Relaxed crystal structures

CdAl2SiP4 (I-4), relaxed in r2SCAN+rVV10:
{"group": "I-4", "cell": {"a": 5.476, "c": 11.029}, "sites": [["Al", "2a", 0, 0, 0], ["Si", "2b", 0, 0, 0.5], ["Al", "2c", 0, 0.5, 0.25], ["Cd", "2d", 0, 0.5, 0.75], ["P", "8g", 0.2467, 0.2733, 0.117]]}

CdAl2SiP4 (Pc), relaxed in r2SCAN+rVV10:
{"group": "Pn", "cell": {"a": 7.707, "b": 6.734, "c": 6.391, "beta": 90.03}, "sites": [["Cd", "2a", 0, 0.8344, 0], ["Al", "2a", 0.497, 0.8225, -0.0057], ["Si", "2a", 0.2492, 0.3345, -0.0063], ["Al", "2a", 0.7471, 0.3449, -0.0069], ["P", "2a", 0.99, 0.8373, 0.3971], ["P", "2a", 0.5065, 0.8089, 0.3655], ["P", "2a", 0.2372, 0.3355, 0.3464], ["P", "2a", 0.7597, 0.3568, 0.3643]]}

CdAl2SiP4 (Pmn21), relaxed in r2SCAN+rVV10:
{"group": "Pmn2_1", "cell": {"a": 7.832, "b": 6.628, "c": 6.381}, "sites": [["Al", "4b", 0.2521, 0.3311, 0], ["Cd", "2a", 0, 0.8405, 0.0016], ["Si", "2a", 0, 0.1785, 0.4991], ["P", "2a", 0, 0.8527, 0.4009], ["P", "2a", 0, 0.1986, 0.8522], ["P", "4b", 0.2299, 0.3358, 0.3713]]}

MgCdSi2P4 (Pc), relaxed in r2SCAN+rVV10:
{"group": "Pn", "cell": {"a": 7.981, "b": 6.575, "c": 6.382, "beta": 90.05}, "sites": [["Cd", "2a", 0.624, 0.8379, 0.995], ["Mg", "2a", 0.3819, 0.6628, 0.4921], ["Si", "2a", 0.1286, 0.8182, -0.0064], ["Si", "2a", 0.8769, 0.6811, 0.4936], ["P", "2a", 0.1108, 0.8006, 0.3471], ["P", "2a", 0.897, 0.692, 0.8471], ["P", "2a", 0.6471, 0.854, 0.3944], ["P", "2a", 0.3562, 0.645, 0.8869]]}

CdGa2SiP4 (Pmn21), relaxed in r2SCAN+rVV10:
{"group": "Pmn2_1", "cell": {"a": 7.795, "b": 6.628, "c": 6.371}, "sites": [["Ga", "4b", 0.2521, 0.332, 0], ["Cd", "2a", 0, 0.8414, 0.0015], ["Si", "2a", 0, 0.1794, 0.4984], ["P", "2a", 0, 0.8534, 0.399], ["P", "2a", 0, 0.1969, 0.8521], ["P", "4b", 0.2317, 0.3357, 0.3713]]}

CdAlSiP3 (P21), relaxed in r2SCAN+rVV10:
{"group": "P2_1", "cell": {"a": 7.863, "b": 6.395, "c": 10.087, "beta": 99.99}, "sites": [["Cd", "2a", 0.303, 0.0012, 0.7214], ["Cd", "2a", 0.8581, 0.5, 0.9351], ["Si", "2a", 0.7931, -0.0036, 0.7155], ["Si", "2a", 0.3669, 0.496, 0.9544], ["Al", "2a", 0.0265, 0.4976, 0.6092], ["Al", "2a", 0.5214, 0.4967, 0.6166], ["P", "2a", 0.2981, 0.3986, 0.7367], ["P", "2a", 0.7956, 0.3483, 0.6977], ["P", "2a", 0.3828, 0.8484, 0.957], ["P", "2a", 0.8444, 0.8971, 0.9336], ["P", "2a", 0.0035, 0.8688, 0.614], ["P", "2a", 0.5447, 0.8669, 0.6047]]}

CaCdSi2P4 (Pc), relaxed in r2SCAN:
{"group": "Pn", "cell": {"a": 8.884, "b": 6.375, "c": 6.275, "beta": 90.19}, "sites": [["Cd", "2a", 0.624, 0.8397, 0.995], ["Ca", "2a", 0.3879, 0.6791, 0.4522], ["Si", "2a", 0.1348, 0.8169, 0.9943], ["Si", "2a", 0.8836, 0.6891, 0.4972], ["P", "2a", 0.0973, 0.7873, 0.3472], ["P", "2a", 0.9063, 0.7574, 0.8467], ["P", "2a", 0.6727, 0.8479, 0.4001], ["P", "2a", 0.3565, 0.653, 0.9141]]}

Cd3Al2Si3P8 (Pc), relaxed in r2SCAN+rVV10:
{"group": "Pn", "cell": {"a": 7.884, "b": 13.237, "c": 6.403, "beta": 90.01}, "sites": [["Cd", "2a", 0.624, 0.9175, 0.995], ["Cd", "2a", 0.3719, 0.8287, 0.4902], ["Cd", "2a", 0.8611, 0.6691, 0.993], ["Si", "2a", 0.1268, 0.9109, 0.9882], ["Si", "2a", 0.878, 0.84, 0.4878], ["Si", "2a", 0.3515, 0.66, 0.989], ["Al", "2a", 0.1022, 0.5831, 0.4889], ["Al", "2a", 0.6067, 0.5864, 0.4909], ["P", "2a", 0.1056, 0.9076, 0.3395], ["P", "2a", 0.6435, 0.9249, 0.3892], ["P", "2a", 0.8947, 0.847, 0.8398], ["P", "2a", 0.3569, 0.8226, 0.8874], ["P", "2a", 0.3547, 0.6492, 0.3411], ["P", "2a", 0.8541, 0.6767, 0.3916], ["P", "2a", 0.1269, 0.5785, 0.8598], ["P", "2a", 0.5861, 0.5857, 0.8619]]}
